Relaxed structures from a DFT study of the gas-phase ligand exchange ZrF4 + AlI3 → ZrF3I + AlFI2

They can include metastable forms and fragments. Learned potentials proposed many of the starting structures.

A free molecule (3 F, 1 I and 1 Zr atoms, singlet), relaxed in ωB97X-D3(BJ):
5
pbc="F F F"
Zr 0.124 0.023 -0.07
F 0.422 -1.331 -1.354
F 0.067 1.693 -0.952
F 1.566 0.031 1.152
I -2.178 -0.416 1.224

The products' complex (1 Al, 4 F, 3 I and 1 Zr atoms, singlet), relaxed in ωB97X-D3(BJ):
9
pbc="F F F"
Zr 0.034 0.631 -1.28
F 1.097 0.265 0.554
F -1.538 1.426 -1.939
F -1.206 -0.256 0.239
F 1.24 2.047 -1.565
Al -0.088 -0.573 1.597
I -0.662 0.808 3.513
I 0.432 -2.943 1.723
I 0.693 -1.405 -2.842

An intermediate (1 Al, 4 F, 3 I and 1 Zr atoms, singlet), relaxed in ωB97X-D3(BJ):
9
pbc="F F F"
Zr 1.282 -0.285 0.226
F 2.123 0.967 1.367
F -0.121 1.267 -0.564
F 1.739 -1.952 0.993
F 2.345 -0.209 -1.337
Al -1.657 0.453 -0.33
I -3.702 1.564 -0.98
I -1.146 -0.135 2.072
I -0.864 -1.67 -1.446
